Relaxed structures: Ag9In4 with Pt on 14 of 36 Ag sites and Bi on 2 of 16 In sites

The cell and atoms relaxed within their starting symmetry. The learned potential PET-MAD chose the sites of any additives.

The crystal (Ag22Bi2In14Pt14), relaxed in r2SCAN:
52
Lattice="9.8541 -0.0313 0.041 -0.0311 9.8761 -0.0815 0.0413 -0.0811 9.8421" pbc="T T T"
Ag 3.449 0.006 0.019
Ag 0.037 3.607 0.043
In 2.922 3.278 0.175
In 6.794 6.538 0.21
Ag 8.863 8.82 0.965
Ag 1.075 1.062 1.073
Pt 4.783 7.957 1.36
Ag 5.063 1.915 1.472
Ag 4.889 4.878 1.596
Pt 1.711 8.099 1.62
Pt 8.03 1.753 1.751
Pt 7.886 4.686 1.909
Pt 1.89 5.125 1.947
In 0.193 3.218 2.908
In 9.578 6.628 2.863
Bi 6.503 9.563 3.031
In 3.074 0.013 3.105
Ag 3.333 3.19 3.274
Ag 6.418 6.51 3.366
Ag 9.798 -0.03 3.494
In 3.521 6.735 3.478
In 6.381 3.227 3.657
Pt 1.382 7.9 4.703
Pt 4.668 1.294 4.782
Pt 8.565 2.017 4.888
Ag 1.615 4.884 4.851
Ag 8.455 4.924 4.914
Ag 1.614 1.84 5.037
Ag 8.233 7.853 5.102
Pt 5.154 8.266 5.276
In 3.685 3.358 6.325
In 6.073 5.983 6.252
Ag 0.023 9.818 6.334
Pt 6.427 3.278 6.404
In 3.037 9.562 6.431
Ag 3.238 6.624 6.524
Bi 6.817 0.44 6.554
In 0.311 6.576 6.819
In 9.637 3.093 7.054
Pt 1.9 4.61 7.864
Pt 8.03 5.155 7.883
Pt 1.91 1.613 8.035
Ag 8.136 8.073 8.101
Ag 5.077 7.97 8.211
Ag 4.854 1.772 8.375
Pt 4.915 4.786 8.5
Ag 1.118 8.751 8.706
Ag 8.986 0.959 8.939
In 7.021 3.192 9.507
In 3.018 6.462 9.612
Ag 6.515 -0.088 9.829
Ag 0.04 6.267 9.757
